Relaxed surfaces of RbRhS2 (R-3m)

Miller indices refer to the conventional cell with roughly a = 3.6 Å, c = 21.8 Å. A slab's termination, or an adsorbate's site, needn't be the most stable one. Unless it was free, the lattice is the bulk crystal's, which may come from another functional.

A (0001) slab (4 Rb, 4 Rh and 8 S atoms), relaxed in r2SCAN+rVV10:
16
Lattice="3.6914 0 0 0 6.3937 0 0 0 29.9671" pbc="T T F"
Rb 0 6.364 8.257
S 0 2.179 10.299
S 1.846 5.278 10.357
Rh 1.846 1.071 11.438
Rh 0 4.254 11.493
S 0 0.022 12.594
S 1.846 3.172 12.605
Rb 0 2.131 15.016
Rb 1.846 5.328 14.951
S 1.846 1.044 17.373
S 0 4.288 17.362
Rh 1.846 3.205 18.474
Rh 0 6.389 18.529
S 0 2.181 19.61
S 1.846 5.28 19.668
Rb 1.846 1.095 21.711

A (10-17) slab (14 Rb, 14 Rh and 28 S atoms), relaxed in r2SCAN+rVV10:
56
Lattice="3.6914 0 0 0 20.5049 0 0 0 31.4405" pbc="T T F"
Rb 0 6.194 7.738
S 0 3.149 8.001
S 0 0.123 8.243
Rh 1.846 1.634 8.29
Rb 1.846 18.009 8.773
S 1.846 5.545 10.159
S 0 15.78 10.206
Rh 0 3.96 10.309
S 0 12.744 10.348
S 1.846 2.455 10.396
Rh 1.846 14.255 10.444
Rb 1.846 10.122 11.048
Rb 0 20.445 11.365
S 0 7.817 12.276
Rh 1.846 6.286 12.441
S 1.846 18.096 12.383
Rh 0 16.554 12.523
S 0 4.733 12.57
S 1.846 15.037 12.573
Rb 0 12.526 13.481
Rb 1.846 2.3 13.567
S 1.846 10.143 14.438
Rh 0 8.601 14.57
S 0 20.422 14.591
S 1.846 7.058 14.698
Rh 1.846 18.88 14.693
S 0 17.33 14.788
Rb 0 4.652 15.72
Rb 1.846 14.904 15.72
S 1.846 2.245 16.743
Rh 1.846 10.929 16.748
S 0 12.478 16.653
S 0 9.387 16.85
Rh 0 0.702 16.87
S 1.846 19.666 17.003
Rb 1.846 7.004 17.874
Rb 0 17.282 17.96
S 0 4.571 18.87
Rh 0 13.254 18.917
S 1.846 14.771 18.867
Rh 1.846 3.018 19
S 1.846 11.712 19.057
S 0 1.486 19.165
Rb 0 9.364 20.075
Rb 1.846 19.687 20.393
S 1.846 6.849 21.044
Rh 1.846 15.554 20.997
Rh 0 5.343 21.131
S 0 17.065 21.092
S 0 14.029 21.235
S 1.846 3.758 21.281
Rb 1.846 11.799 22.668
Rh 1.846 7.67 23.15
S 0 9.181 23.197
S 0 6.154 23.439
Rb 0 3.11 23.702
